Relaxed structures: Pnma YScO3(001) on P42/mnm SnO2(100)

1 cell of YScO3(001) on 3 of SnO2(100), with [100] along [01-1]; the film is strained by +3.0% and −1.6% in the plane and −0.4% along its normal. The learned potential PET-MAD placed the film on the substrate, for up to three pairs of terminations. DFT then relaxed up to 6 Å on each side of the interface, with the rest of the substrate held and the rest of the film rigid, and the same atoms of each slab alone.

The strained slab of Pnma YScO3(001) alone (42 O, 14 Sc and 14 Y atoms), relaxed in r2SCAN+rVV10:
70
Lattice="3.2048 4.7519 0 -6.4097 4.7519 0 0 0 32" pbc="T T F"
O 2.661 3.993 7.131
O -0.189 6.184 7.196
O -2.987 6.05 7.425
Y -1.359 1.128 7.871
Sc -4.632 7.114 7.922
Y -1.703 7.889 7.942
Sc -1.487 4.81 7.953
O -0.184 3.103 8.24
O -5.315 5.272 8.949
O -2.958 3.608 9.02
O -1.365 5.849 9.658
O -3.844 7.609 9.686
O 1.437 5.49 9.938
Y -3.413 5.501 10.453
Sc 0.046 7.016 10.619
Sc -3.143 9.353 10.621
Y 0.272 3.681 10.722
O -4.59 3.684 11.308
O 0.559 1.614 11.632
O -1.705 3.31 11.658
O 2.181 3.979 12.287
O -0.144 5.718 12.271
O -2.99 6.053 12.604
Y -1.355 1.311 13.193
Sc -1.575 4.589 13.302
Sc -4.78 6.965 13.303
Y -1.794 7.867 13.41
O -0.156 3.128 13.999
O -3.004 3.457 14.334
O -5.327 5.197 14.319
O -1.401 5.833 14.969
O -3.725 7.573 14.984
O 1.446 5.504 15.303
Y -3.397 5.491 15.892
Sc 0.028 6.965 16
Sc -3.176 9.339 16
Y 0.247 3.687 16.108
O -4.592 3.676 16.698
O 0.577 1.603 17.017
O -1.748 3.343 17.032
O 2.181 3.979 17.682
O -0.144 5.718 17.666
O -2.99 6.053 18
Y -1.355 1.311 18.588
Sc -1.575 4.589 18.697
Sc -4.78 6.965 18.698
Y -1.794 7.867 18.806
O -0.156 3.128 19.395
O -3.004 3.457 19.729
O -5.327 5.197 19.715
O -1.447 5.867 20.336
O -3.702 7.56 20.36
O 1.44 5.491 20.684
Y -3.417 5.5 21.283
Sc 0.01 6.913 21.378
Sc -3.213 9.328 21.379
Y 0.258 3.674 21.555
O -4.584 3.685 22.055
O 0.697 1.563 22.322
O -1.788 3.318 22.358
O 2.157 3.914 23.039
O -0.194 5.572 22.971
O -2.961 6.078 23.779
Y -1.454 1.282 24.046
Sc -1.664 4.365 24.062
Sc -4.932 6.813 24.092
Y -1.78 8.049 24.125
O -0.157 3.13 24.589
O -2.958 2.983 24.819
O -5.821 5.178 24.875
